Relaxed point defects in Ac3AlO6 (Cmc21)

Each is one defect in a periodic cell, named by the atoms that it adds and removes. Nearby atoms may have rearranged, and its site needn't be the most stable one. Unless it was free, the lattice is the bulk crystal's, which may come from another functional.

O in place of one Ac atom (Ac17Al6O37, charge -5), loosely relaxed in r2SCAN:
60
Lattice="-4.8417 6.0892 -5.8015 -4.8417 -6.0892 -5.8015 -9.6834 0 5.8015" pbc="T T T"
O -9.594 0.534 -9.529
Ac -7.783 -1.369 -8.738
O -6.581 0.054 -7.386
O -16.056 -0.066 -7.238
O -12.964 -0.138 -7.222
O -9.599 2.443 -7.088
O -8.253 -3.144 -6.894
O -6.224 2.963 -6.826
O -9.633 -0.711 -6.675
Al -9.63 -2.375 -6.063
Ac -6.639 -4.666 -5.82
Ac -11.532 1.355 -5.778
Ac -14.53 -1.337 -5.67
Ac -7.696 1.232 -5.7
O -6.224 -0.048 -4.368
O -16.062 0.056 -4.374
O -13.059 0.098 -4.355
O -9.612 -2.618 -4.311
O -4.839 3.467 -4.305
O -13.077 -2.983 -4.081
O -8.277 3.234 -4.063
O -10.978 3.13 -3.964
O -10.065 0.612 -3.922
O -3.304 -3.172 -3.771
O -6.301 -3.275 -3.73
Al -14.431 -3.833 -3.27
Al -4.777 -3.873 -3.056
Al -9.443 2.155 -3.084
Ac -11.55 -1.29 -2.957
Ac -7.705 -1.299 -2.98
Ac -12.569 4.739 -2.961
Ac -6.65 4.748 -2.908
Ac -9.615 -4.761 -2.76
Ac -4.881 1.156 -2.822
Ac -14.56 1.256 -2.679
O -7.973 1.175 -2.576
O -12.865 0.018 -1.556
O -14.455 -3.803 -1.526
O -6.19 -0.403 -1.361
O -9.813 2.683 -1.37
O -3.219 -0.135 -1.34
O -11.046 -3.156 -1.115
O -8.297 -3.113 -1.07
O -13.135 3.003 -1.103
O -6.176 2.971 -1.058
O -9.766 -0.69 -0.88
O -14.51 5.422 -0.844
Al -9.688 -2.352 -0.28
Al -14.514 3.749 -0.258
Ac -7.782 1.245 -0.218
Ac -11.55 1.277 -0.065
Ac -12.658 -4.675 0
Ac -4.704 -1.374 0.222
O -9.659 -2.592 1.48
O -6.285 0.116 1.485
O -3.207 0.143 1.528
O -12.722 0.314 1.7
O -10.978 3.106 1.774
O -9.538 0.596 1.883
Ac -11.551 -1.336 2.879

O in place of one Ac atom (Ac17Al6O37, charge -2, atomic moments summing to 0.9 μB), relaxed in r2SCAN:
60
Lattice="-4.8417 6.0892 -5.8015 -4.8417 -6.0892 -5.8015 -9.6834 0 5.8015" pbc="T T T"
O -9.909 0.566 -9.321
Ac -7.904 -1.352 -8.685
O -15.883 -0.34 -7.292
O -6.38 -0.138 -7.283
O -12.931 -0.063 -7.144
O -9.734 2.552 -7.109
O -8.327 -3.189 -6.94
O -6.284 2.819 -6.853
O -9.57 -0.711 -6.612
Al -9.661 -2.402 -6.05
Ac -6.533 -4.885 -5.826
Ac -7.857 1.238 -5.805
Ac -14.491 -1.297 -5.664
Ac -11.573 1.395 -5.745
Ac -4.788 -1.447 -5.634
O -15.902 1.118 -5.268
O -9.682 -2.586 -4.293
O -6.377 0.028 -4.312
O -16.212 0.181 -4.323
O -13.05 0.162 -4.261
O -4.889 3.471 -4.274
O -6.315 -3.046 -3.962
O -13.176 -2.913 -3.978
O -8.336 3.11 -4.003
O -11.136 3.169 -3.894
O -3.615 -2.865 -3.805
O -9.742 0.695 -3.73
Al -14.604 -3.646 -3.169
Al -4.922 -3.797 -3.089
Al -9.723 2.385 -3.13
Ac -7.808 -1.374 -2.903
Ac -11.535 -1.304 -2.943
Ac -6.745 4.791 -2.892
Ac -4.844 1.262 -2.717
Ac -14.485 1.352 -2.677
Ac -9.735 -4.758 -2.641
O -14.835 -3.335 -1.469
O -12.978 -0.108 -1.379
O -6.395 -0.106 -1.388
O -3.343 -0.148 -1.364
O -9.658 2.608 -1.37
O -10.854 -2.912 -1.311
O -13.205 2.952 -1.068
O -6.254 2.989 -1.066
O -8.171 -3.012 -0.976
O -14.797 5.286 -0.913
O -9.581 -0.533 -0.758
Al -9.625 -2.252 -0.231
Al -14.623 3.667 -0.234
Ac -11.539 1.316 0.01
Ac -7.844 1.33 0.001
Ac -4.889 -1.281 0.239
O -9.671 -2.492 1.536
O -12.978 0.128 1.512
O -3.341 0.105 1.527
O -6.429 0.186 1.544
O -11.115 3.214 1.701
O -9.744 0.76 2.047
Ac -11.646 -1.411 2.905
Ac -7.929 -1.148 3.026

O in place of one Ac atom (Ac17Al6O37, charge -4, atomic moments summing to 0.9 μB), loosely relaxed in r2SCAN:
60
Lattice="-4.8417 6.0892 -5.8015 -4.8417 -6.0892 -5.8015 -9.6834 0 5.8015" pbc="T T T"
O -9.647 0.57 -9.536
Ac -7.755 -1.371 -8.733
O -6.525 0.001 -7.327
O -12.968 -0.158 -7.222
O -16.051 -0.079 -7.224
O -9.678 2.491 -7.122
O -8.263 -3.156 -6.908
O -6.206 2.957 -6.853
O -9.635 -0.707 -6.697
Al -9.624 -2.366 -6.062
Ac -7.795 1.278 -5.851
Ac -6.618 -4.663 -5.818
Ac -11.553 1.33 -5.763
Ac -14.538 -1.352 -5.672
O -16.055 0.055 -4.355
O -13.06 0.058 -4.352
O -9.598 -2.611 -4.308
O -4.82 3.485 -4.299
O -6.438 0.181 -4.238
O -13.073 -3.02 -4.084
O -8.281 3.21 -4.117
O -10.025 0.608 -3.929
O -10.977 3.122 -3.943
O -6.283 -3.171 -3.799
O -3.291 -3.18 -3.754
Al -4.804 -3.831 -3.089
Al -9.476 2.182 -3.149
Ac -11.552 -1.323 -2.967
Ac -7.738 -1.358 -2.917
Ac -12.591 4.742 -2.938
Ac -6.655 4.74 -2.921
Ac -9.632 -4.786 -2.756
Ac -14.539 1.228 -2.671
Ac -4.827 1.21 -2.741
O -7.897 1.202 -2.624
O -12.824 0.005 -1.555
O -14.442 -3.817 -1.522
O -6.199 -0.368 -1.35
O -9.719 2.6 -1.395
O -3.21 -0.128 -1.328
O -8.295 -3.154 -1.072
O -11.039 -3.147 -1.108
O -13.109 2.985 -1.088
O -6.175 2.971 -1.045
O -9.671 -0.715 -0.909
O -14.487 5.404 -0.862
Al -9.671 -2.369 -0.27
Al -14.5 3.736 -0.258
Ac -7.764 1.245 -0.164
Ac -12.651 -4.676 0.013
Ac -11.542 1.267 -0.05
Ac -4.729 -1.35 0.228
O -9.65 -2.598 1.488
O -6.31 0.119 1.499
O -3.206 0.148 1.535
O -12.79 0.302 1.678
O -10.975 3.092 1.781
O -9.557 0.581 1.87
Al -9.591 2.237 2.539
Ac -11.562 -1.336 2.868

Al in place of one O atom (Ac18Al7O35, charge +1), loosely relaxed in r2SCAN:
60
Lattice="-4.8417 6.0892 -5.8015 -4.8417 -6.0892 -5.8015 -9.6834 0 5.8015" pbc="T T T"
Ac -7.631 -1.513 -8.702
Al -10.036 0.502 -8.039
O -6.265 -0.158 -7.23
O -16.119 -0.046 -7.189
O -9.729 2.37 -7.228
O -13.22 -0.153 -7.139
O -6.161 3.033 -6.885
O -8.212 -3.203 -6.847
O -9.336 -0.653 -6.761
Al -9.564 -2.354 -6.068
Ac -7.68 1.339 -5.879
Ac -11.863 1.437 -5.772
Ac -6.721 -4.848 -5.654
Ac -14.619 -1.34 -5.619
O -9.579 -2.538 -4.316
O -16.074 0.096 -4.293
O -13.101 0.061 -4.29
O -6.306 0.166 -4.316
O -8.535 2.974 -4.245
O -4.968 3.588 -4.156
O -13.085 -3.02 -3.965
O -6.061 -2.864 -4.014
O -11.241 3.047 -3.906
O -9.826 0.543 -3.759
Al -4.62 -3.473 -3.197
Al -9.811 2.23 -3.24
Al -14.445 -3.796 -3.101
Ac -11.551 -1.309 -2.97
Ac -7.819 -1.262 -2.981
Ac -12.665 4.767 -2.861
Ac -9.735 -4.783 -2.771
Ac -7.227 4.375 -2.775
Ac -14.546 1.348 -2.75
Ac -4.782 1.318 -2.714
O -9.506 2.635 -1.534
O -14.532 -3.517 -1.35
O -6.392 -0.074 -1.432
O -3.3 -0.14 -1.368
O -12.938 -0.018 -1.436
O -8.353 -3.026 -1.176
O -11.103 -3.04 -1.099
O -6.165 2.996 -0.984
O -13.084 3.105 -0.9
O -9.689 -0.572 -0.823
O -14.578 5.54 -0.647
Al -9.715 -2.266 -0.28
Ac -11.501 1.343 -0.082
Al -14.54 3.826 -0.122
Ac -12.598 -4.687 -0.008
Ac -7.828 1.295 0.014
Ac -14.413 -1.259 0.13
Ac -4.922 -1.345 0.104
O -9.64 -2.589 1.464
O -6.402 0.046 1.491
O -3.448 -0.035 1.507
O -12.896 0.226 1.501
O -12.949 -2.739 1.805
O -10.987 3.008 1.817
O -9.571 0.602 2.134
Ac -11.407 -1.154 2.911

Al in place of one O atom (Ac18Al7O35, charge +3), loosely relaxed in r2SCAN:
60
Lattice="-4.8417 6.0892 -5.8015 -4.8417 -6.0892 -5.8015 -9.6834 0 5.8015" pbc="T T T"
O -9.641 0.725 -9.598
Ac -7.852 -1.341 -8.767
O -16.086 -0.231 -7.217
O -13.052 -0.123 -7.205
O -6.437 -0.09 -7.234
O -9.587 2.613 -7.191
O -8.393 -2.95 -6.901
O -6.202 2.993 -6.824
O -9.89 -0.594 -6.623
Al -9.795 -2.264 -6.034
Ac -11.55 1.293 -5.874
Ac -4.959 -1.302 -5.769
Ac -7.83 1.365 -5.792
Ac -7.025 -4.381 -5.555
Ac -14.518 -1.355 -5.62
O -16.09 0.067 -4.357
O -9.61 -2.633 -4.295
O -12.98 0.128 -4.305
O -6.307 0.142 -4.301
O -4.813 3.364 -4.204
O -11.04 3.036 -4.031
O -6.032 -2.808 -3.895
O -8.283 3.116 -3.94
O -13.152 -2.951 -3.827
O -9.616 0.605 -3.733
Al -14.564 -3.749 -3.064
Al -4.698 -3.719 -3.134
Al -9.659 2.29 -3.136
Ac -11.586 -1.254 -2.948
Ac -7.84 -1.245 -2.881
Ac -12.541 4.567 -2.911
Ac -6.742 4.784 -2.917
Ac -14.608 1.308 -2.776
Ac -9.771 -4.831 -2.685
Ac -4.987 1.381 -2.619
O -13.071 -0.108 -1.438
O -9.753 2.513 -1.37
O -14.754 -3.609 -1.293
O -6.434 -0.087 -1.334
O -3.371 0.135 -1.297
O -13.104 2.787 -1.062
O -8.484 -3.145 -1.044
O -6.303 2.961 -1.043
O -9.651 -0.585 -0.836
O -14.301 5.216 -0.659
O -11.401 -2.852 -0.635
Al -9.722 -2.227 -0.226
Ac -12.905 -5.107 -0.122
Al -14.432 3.519 -0.148
Ac -11.516 1.217 -0.023
Ac -7.846 1.308 0.106
Ac -4.845 -1.319 0.182
Al -11.906 -2.459 1.079
O -12.46 -0.768 1.298
O -6.397 0.016 1.543
O -10.088 -2.428 1.551
O -3.393 0.154 1.587
O -11.107 3.003 1.822
O -9.559 0.622 2.268
Ac -11.221 -0.88 3.48

Al in place of one O atom (Ac18Al7O35, charge -1), relaxed in r2SCAN:
60
Lattice="-4.8417 6.0892 -5.8015 -4.8417 -6.0892 -5.8015 -9.6834 0 5.8015" pbc="T T T"
Al -9.655 0.278 -8.76
Ac -7.447 -1.666 -8.609
O -13.09 -0.111 -7.195
O -6.251 -0.148 -7.196
O -16.084 -0.088 -7.124
O -9.7 2.965 -7.042
O -9.672 -0.624 -6.868
O -6.159 2.984 -6.926
O -8.308 -3.162 -6.769
Al -9.696 -2.296 -6.083
Ac -11.578 1.368 -5.958
Ac -7.778 1.374 -6.005
Ac -6.741 -4.798 -5.608
Ac -14.475 -1.337 -5.647
Ac -4.779 -1.264 -5.599
O -9.672 -2.46 -4.322
O -15.897 -0.001 -4.286
O -12.932 0.1 -4.344
O -6.411 0.206 -4.321
O -4.82 3.208 -4.293
O -8.472 3.027 -4.195
O -6.194 -2.731 -3.985
O -11.211 3.086 -4.002
O -13.012 -3.037 -3.888
O -3.457 -2.744 -3.949
O -9.797 0.59 -3.804
Al -9.805 2.279 -3.263
Al -14.396 -3.837 -3.088
Al -4.839 -3.399 -2.988
Ac -7.861 -1.213 -2.965
Ac -11.535 -1.298 -2.924
Ac -7.07 4.462 -2.864
Ac -14.474 1.315 -2.768
Ac -12.685 4.784 -2.843
Ac -9.768 -4.725 -2.681
Ac -4.841 1.304 -2.715
O -9.638 2.578 -1.519
O -12.957 -0.076 -1.418
O -6.468 -0.037 -1.382
O -14.568 -3.547 -1.346
O -3.273 -0.068 -1.312
O -8.357 -3.068 -1.107
O -13.078 2.984 -1.056
O -11.132 -3.109 -0.994
O -6.269 2.983 -0.984
O -9.736 -0.626 -0.817
O -14.482 5.42 -0.768
Al -9.727 -2.317 -0.223
Al -14.48 3.716 -0.181
Ac -11.532 1.316 -0.056
Ac -7.886 1.319 0.026
Ac -12.633 -4.826 0.179
Ac -4.953 -1.219 0.215
O -9.705 -2.564 1.534
O -12.926 0.194 1.539
O -3.468 0.107 1.574
O -6.474 0.178 1.578
O -10.851 2.979 1.702
O -9.577 0.572 2.137
Ac -11.497 -1.232 2.961

Al in place of one O atom (Ac18Al7O35, charge -3), relaxed in r2SCAN:
60
Lattice="-4.8417 6.0892 -5.8015 -4.8417 -6.0892 -5.8015 -9.6834 0 5.8015" pbc="T T T"
Al -9.739 0.192 -9.269
Ac -7.464 -1.676 -8.68
O -16.088 -0.207 -7.178
O -6.274 -0.187 -7.204
O -13.139 -0.028 -7.172
O -9.603 2.942 -7.185
O -8.421 -3.022 -6.825
O -6.162 2.906 -6.826
O -10.008 -0.63 -5.98
Ac -11.53 1.343 -6.005
Ac -7.865 1.253 -6.034
Al -9.805 -2.357 -5.927
Ac -6.93 -4.649 -5.555
Ac -14.467 -1.328 -5.641
Ac -4.763 -1.296 -5.611
O -4.135 2.948 -4.562
O -15.927 -0.003 -4.342
O -12.931 0.133 -4.337
O -6.386 0.225 -4.344
O -9.589 -2.749 -4.2
O -8.405 2.988 -4.182
O -11.112 3.058 -4.068
O -3.392 -2.794 -4.012
O -6.178 -2.685 -4.008
O -12.94 -3.062 -3.867
O -9.674 0.586 -3.494
Al -9.75 2.305 -3.205
Al -14.364 -3.83 -3.11
Al -4.803 -3.533 -3.132
Ac -11.472 -1.235 -2.96
Ac -7.85 -1.235 -2.963
Ac -12.683 4.735 -2.96
Ac -14.518 1.284 -2.801
Ac -4.855 1.33 -2.754
Ac -9.848 -4.744 -2.687
Ac -7.175 4.527 -2.741
O -9.664 2.683 -1.47
O -14.617 -3.547 -1.38
O -12.966 -0.117 -1.429
O -6.453 -0.059 -1.413
O -13.081 2.856 -1.367
O -3.323 -0.012 -1.343
O -11.141 -3.058 -1.068
O -8.362 -3.041 -1.118
O -14.35 5.246 -1.072
O -6.321 2.924 -0.957
O -9.73 -0.611 -0.763
Al -14.353 3.635 -0.304
Al -9.747 -2.313 -0.243
Ac -12.676 -4.849 0.044
Ac -7.954 1.267 -0.007
Ac -11.68 1.4 0.002
Ac -4.933 -1.266 0.158
O -9.747 -2.596 1.508
O -6.476 0.153 1.489
O -12.933 0.11 1.569
O -3.538 0.063 1.589
O -10.765 3.016 1.657
O -9.576 0.589 2.1
Ac -11.512 -1.278 3.009

Al in place of one O atom (Ac18Al7O35, charge +2, atomic moments summing to 0.4 μB), loosely relaxed in r2SCAN:
60
Lattice="-4.8417 6.0892 -5.8015 -4.8417 -6.0892 -5.8015 -9.6834 0 5.8015" pbc="T T T"
Ac -7.602 -1.567 -8.717
Al -9.948 0.519 -8.042
O -9.735 2.268 -7.277
O -6.33 -0.144 -7.214
O -16.062 -0.044 -7.189
O -13.093 -0.134 -7.143
O -8.238 -3.186 -6.852
O -6.193 3.04 -6.863
O -9.479 -0.663 -6.776
Al -9.609 -2.376 -6.066
Ac -7.668 1.353 -5.822
Ac -6.718 -4.829 -5.734
Ac -4.756 -1.253 -5.688
Ac -11.844 1.452 -5.703
Ac -14.579 -1.328 -5.626
O -9.614 -2.527 -4.315
O -16.1 0.081 -4.287
O -13.106 0.09 -4.275
O -6.319 0.157 -4.303
O -8.501 3.002 -4.19
O -4.948 3.594 -4.166
O -13.079 -3.015 -3.972
O -6.147 -2.864 -4.022
O -11.21 3.078 -3.904
O -9.827 0.576 -3.758
Al -4.721 -3.4 -3.204
Al -9.796 2.255 -3.207
Al -14.437 -3.8 -3.118
Ac -7.863 -1.232 -2.951
Ac -11.574 -1.316 -2.95
Ac -12.651 4.785 -2.858
Ac -9.689 -4.767 -2.76
Ac -7.14 4.386 -2.81
Ac -4.792 1.286 -2.719
Ac -14.572 1.353 -2.745
O -9.515 2.642 -1.499
O -14.539 -3.499 -1.369
O -6.376 -0.107 -1.416
O -3.296 -0.148 -1.378
O -12.981 -0.027 -1.435
O -8.331 -3.032 -1.156
O -11.089 -3.056 -1.097
O -6.186 2.958 -1.006
O -13.108 3.089 -0.937
O -9.694 -0.585 -0.838
O -14.566 5.545 -0.669
Al -9.704 -2.274 -0.274
Ac -11.519 1.337 -0.095
Al -14.541 3.831 -0.138
Ac -12.583 -4.701 -0.032
Ac -7.822 1.281 0.025
Ac -4.902 -1.313 0.141
O -9.637 -2.593 1.473
O -3.378 -0.006 1.512
O -6.356 0.067 1.505
O -12.905 0.191 1.495
O -12.997 -2.804 1.815
O -10.972 2.998 1.782
O -9.561 0.592 2.141
Ac -11.41 -1.173 2.884

Al in place of one O atom (Ac18Al7O35, charge +4, atomic moments summing to 0.3 μB), loosely relaxed in r2SCAN:
60
Lattice="-4.8417 6.0892 -5.8015 -4.8417 -6.0892 -5.8015 -9.6834 0 5.8015" pbc="T T T"
Al -10.329 -0.498 -10.409
O -9.347 0.721 -9.626
Ac -7.713 -1.36 -8.687
O -6.242 -0.12 -7.345
O -13.105 -0.138 -7.187
O -9.606 2.583 -7.226
O -16.062 -0.056 -7.061
O -8.377 -2.978 -7.046
O -6.156 2.922 -6.897
O -9.83 -0.675 -6.644
Al -9.7 -2.325 -6.021
Ac -6.866 -4.341 -5.926
Ac -7.817 1.224 -5.918
Ac -11.533 1.278 -5.881
Ac -14.517 -1.37 -5.569
O -6.319 0.145 -4.351
O -7.192 5.876 -4.368
O -9.45 -2.682 -4.309
O -13.026 0.052 -4.327
O -8.436 2.93 -4.184
O -5.03 3.885 -4.23
O -13.07 -3.021 -3.969
O -6.117 -2.956 -4.014
O -3.341 -2.866 -3.995
O -11.189 2.911 -3.878
O -9.714 0.482 -3.713
Al -4.716 -3.653 -3.178
Al -9.729 2.17 -3.196
Al -14.45 -3.757 -3.108
Ac -11.476 -1.31 -2.964
Ac -7.744 -1.318 -2.898
Ac -12.478 4.7 -2.89
Ac -4.836 1.27 -2.73
Ac -14.326 1.389 -2.728
Ac -9.662 -4.717 -2.629
Ac -7.236 4.183 -2.5
O -9.364 2.66 -1.5
O -6.254 -0.179 -1.38
O -12.828 -0.043 -1.405
O -3.265 0.037 -1.382
O -14.493 -3.5 -1.339
O -10.963 -3.066 -1.1
O -8.238 -3.119 -1.08
O -6.182 2.776 -0.868
O -13.044 3.018 -0.949
O -9.56 -0.609 -0.765
O -14.628 5.468 -0.499
Al -9.58 -2.304 -0.211
Al -14.507 3.656 -0.243
Ac -12.563 -4.559 -0.057
Ac -11.374 1.279 -0.011
Ac -4.641 -1.371 0.064
Ac -7.72 1.14 0.126
Ac -14.386 -1.206 0.165
O -12.885 0.203 1.509
O -9.615 -2.54 1.555
O -6.088 -0.031 1.571
O -11.012 3.119 1.879
O -9.607 0.623 2.175
Ac -11.453 -1.244 2.916

Al in place of one O atom (Ac18Al7O35, charge -2, atomic moments summing to 0.4 μB), loosely relaxed in r2SCAN:
60
Lattice="-4.8417 6.0892 -5.8015 -4.8417 -6.0892 -5.8015 -9.6834 0 5.8015" pbc="T T T"
Al -9.743 0.211 -9.227
Ac -7.454 -1.696 -8.645
O -16.082 -0.154 -7.172
O -6.269 -0.179 -7.203
O -13.138 -0.037 -7.182
O -9.658 2.895 -7.143
O -8.393 -3.112 -6.798
O -6.146 2.931 -6.834
O -9.831 -0.6 -6.334
Al -9.771 -2.327 -5.98
Ac -11.537 1.331 -5.983
Ac -7.85 1.268 -6.035
Ac -6.86 -4.714 -5.594
Ac -14.489 -1.329 -5.646
Ac -4.774 -1.285 -5.599
O -4.129 2.966 -4.544
O -15.936 -0.02 -4.324
O -12.929 0.091 -4.343
O -6.396 0.224 -4.339
O -9.642 -2.634 -4.232
O -8.428 2.981 -4.181
O -11.142 3.071 -4.073
O -3.421 -2.788 -3.968
O -6.21 -2.703 -4.005
O -12.929 -3.1 -3.84
O -9.758 0.57 -3.64
Al -9.785 2.281 -3.234
Al -14.363 -3.846 -3.091
Al -4.84 -3.494 -3.098
Ac -7.87 -1.217 -2.959
Ac -11.511 -1.269 -2.904
Ac -12.683 4.759 -2.94
Ac -14.504 1.282 -2.802
Ac -4.845 1.322 -2.751
Ac -7.197 4.507 -2.763
Ac -9.834 -4.722 -2.71
O -9.663 2.641 -1.497
O -14.613 -3.551 -1.36
O -12.979 -0.098 -1.407
O -6.458 -0.044 -1.411
O -13.075 2.88 -1.359
O -3.313 -0.046 -1.344
O -8.35 -3.049 -1.123
O -11.132 -3.09 -1.03
O -6.32 2.962 -0.963
O -14.336 5.3 -0.937
O -9.73 -0.619 -0.786
Al -14.34 3.637 -0.292
Al -9.728 -2.319 -0.237
Ac -7.94 1.281 0.002
Ac -11.687 1.408 0.017
Ac -12.663 -4.845 0.084
Ac -4.955 -1.259 0.157
O -9.73 -2.593 1.515
O -6.472 0.154 1.499
O -12.933 0.106 1.575
O -3.529 0.069 1.575
O -10.761 3.017 1.683
O -9.593 0.567 2.133
Ac -11.497 -1.276 2.991

Ac in place of one O atom (Ac19Al6O35, charge +1, atomic moments summing to 0.9 μB), loosely relaxed in r2SCAN:
60
Lattice="-4.8417 6.0892 -5.8015 -4.8417 -6.0892 -5.8015 -9.6834 0 5.8015" pbc="T T T"
O -9.815 0.727 -9.45
Ac -7.676 2.157 -8.825
Ac -7.769 -1.375 -8.712
O -15.989 -0.269 -7.315
O -12.939 -0.152 -7.185
O -6.293 -0.021 -7.242
O -9.704 2.454 -7.148
O -8.243 -3.054 -6.859
O -6.283 3.088 -6.929
O -9.585 -0.624 -6.585
Al -9.652 -2.313 -6.042
Ac -11.535 1.292 -5.821
Ac -6.787 -4.65 -5.686
Ac -14.518 -1.247 -5.655
Ac -4.695 -1.258 -5.618
Ac -7.842 1.115 -5.602
O -16.206 0.33 -4.379
O -9.761 -2.591 -4.308
O -12.945 0.097 -4.277
O -4.796 3.515 -4.321
O -6.367 -0.095 -4.235
O -13.097 -2.864 -3.99
O -8.198 3.019 -3.965
O -10.985 3.011 -3.939
O -9.567 0.596 -3.621
O -7.271 -3.685 -3.284
Al -14.51 -3.591 -3.208
Al -5.553 -3.695 -3.052
Al -9.577 2.309 -3.093
Ac -12.508 4.633 -3.069
Ac -11.464 -1.351 -2.918
Ac -6.665 4.75 -2.941
Ac -9.527 -4.79 -2.795
Ac -7.898 -1.333 -2.659
Ac -14.274 1.292 -2.704
Ac -4.864 1.299 -2.744
O -14.613 -3.42 -1.46
O -12.868 -0.115 -1.375
O -6.359 -0.077 -1.351
O -3.286 0.048 -1.363
O -9.577 2.605 -1.347
O -11.014 -3.194 -1.175
O -13.136 2.963 -1.131
O -6.161 3.001 -1.119
O -14.469 5.451 -0.827
O -8.271 -3.048 -0.697
O -9.773 -0.696 -0.748
Ac -12.734 -4.881 -0.525
Al -14.519 3.743 -0.277
Al -9.804 -2.379 -0.116
Ac -11.44 1.361 -0.068
Ac -4.758 -1.361 0.084
Ac -7.676 1.436 0.063
O -3.291 -0.067 1.442
O -6.281 0.063 1.473
O -12.908 0.268 1.507
O -9.913 -2.576 1.665
O -11.036 3.227 1.728
O -9.567 0.817 2.002
Ac -11.245 -0.76 2.992

Ac in place of one O atom (Ac19Al6O35, charge +3), loosely relaxed in r2SCAN:
60
Lattice="-4.8417 6.0892 -5.8015 -4.8417 -6.0892 -5.8015 -9.6834 0 5.8015" pbc="T T T"
O -9.219 0.844 -9.509
Ac -7.756 -1.351 -8.842
O -13.02 -0.188 -7.299
O -6.482 0.189 -7.27
O -16.068 -0.169 -7.238
O -9.394 2.516 -7.227
O -8.38 -2.946 -7.079
O -6.446 3.37 -6.724
O -9.782 -0.582 -6.587
Ac -11.521 1.328 -6.15
Al -9.749 -2.29 -6.14
Ac -14.475 -1.311 -5.68
Ac -7.079 -4.295 -5.596
Ac -8.021 1.027 -5.475
O -12.678 -0.074 -4.515
O -9.451 -2.708 -4.435
O -6.392 -0.193 -4.261
O -15.916 0.388 -4.329
O -4.818 3.563 -4.288
O -13.063 -2.931 -3.954
O -8.552 3.071 -3.991
O -11.414 2.601 -3.691
O -9.476 0.489 -3.488
Al -14.49 -3.611 -3.16
Al -5.184 -3.706 -3.126
Ac -13.745 1.407 -3.115
O -6.933 -3.819 -2.99
Ac -11.361 -1.431 -3.012
Al -9.789 2.198 -3.036
Ac -6.827 4.626 -3.008
Ac -12.543 4.723 -2.951
Ac -9.627 -4.82 -2.75
Ac -4.913 1.302 -2.811
Ac -16.849 2.155 -2.83
Ac -7.842 -1.439 -2.587
O -12.817 -0.125 -1.56
O -14.726 -3.453 -1.408
O -6.332 -0.121 -1.367
O -3.302 0.239 -1.334
O -9.65 2.578 -1.313
O -11.235 -3.088 -1.056
O -13.23 2.857 -1.096
O -6.285 2.978 -1.115
O -14.255 5.403 -0.912
O -9.716 -0.668 -0.68
O -8.491 -3.167 -0.64
Ac -12.828 -4.858 -0.275
Al -14.525 3.748 -0.252
Al -9.946 -2.332 -0.074
Ac -14.453 -1.119 -0.051
Ac -11.484 1.331 -0.067
Ac -4.664 -1.313 0.034
Ac -7.753 1.327 0.055
O -3.29 0.033 1.436
O -6.272 -0.022 1.491
O -12.956 0.148 1.472
O -10.186 -2.5 1.708
O -11.009 3.17 1.721
O -9.524 0.775 2.116
Ac -11.242 -0.619 3.118

Ac in place of one O atom (Ac19Al6O35, charge +5), loosely relaxed in r2SCAN:
60
Lattice="-4.8417 6.0892 -5.8015 -4.8417 -6.0892 -5.8015 -9.6834 0 5.8015" pbc="T T T"
O -9.512 0.52 -9.535
Ac -7.873 -1.429 -8.657
O -6.318 -0.19 -7.293
O -9.601 2.541 -7.214
O -13.161 0.137 -7.148
O -8.701 -3.103 -7.042
O -16.124 -0.092 -6.775
O -6.226 2.876 -6.779
O -9.708 -0.59 -6.682
O -11.577 -2.693 -6.552
Al -9.919 -2.235 -6.042
Ac -11.339 1.293 -5.87
Ac -7.127 -4.507 -5.828
Ac -13.988 -1.754 -5.798
Ac -7.803 1.225 -5.783
Ac -4.719 -1.433 -5.564
Ac -14.835 1.445 -5.439
O -9.566 -2.639 -4.346
O -6.352 -0.064 -4.345
O -13.108 0.215 -4.256
O -4.9 3.529 -4.178
O -15.742 -2.718 -4.069
O -6.113 -3.086 -3.971
O -11.039 3.003 -4.002
O -8.248 3.068 -3.954
O -12.983 -3.01 -3.789
O -9.645 0.579 -3.829
Al -4.707 -3.857 -3.157
Al -9.637 2.244 -3.172
Al -14.518 -3.65 -3.133
Ac -9.793 -4.727 -2.952
Ac -6.753 4.817 -2.98
Ac -7.712 -1.428 -2.915
Ac -11.459 -1.221 -2.892
Ac -4.926 1.232 -2.821
Ac -12.47 4.539 -2.771
Ac -14.368 1.319 -2.243
O -14.78 -3.526 -1.38
O -6.39 -0.123 -1.359
O -3.378 -0.083 -1.364
O -9.761 2.507 -1.428
O -12.862 -0.134 -1.275
O -10.975 -2.901 -0.975
O -8.329 -3.064 -0.859
O -9.592 -0.396 -0.898
O -13.159 2.919 -0.873
O -14.631 5.331 -0.842
Ac -13.313 -4.993 -0.162
Al -9.602 -1.963 -0.211
Al -14.591 3.707 -0.123
Ac -4.827 -1.407 0.142
Ac -7.81 1.155 0.091
Ac -11.479 1.321 0.181
O -9.614 -2.416 1.534
O -3.402 0.143 1.523
O -6.387 -0.05 1.617
O -13.001 0.061 1.587
O -12.985 -3.185 1.737
O -9.745 0.76 2.065
Ac -11.553 -1.343 2.999
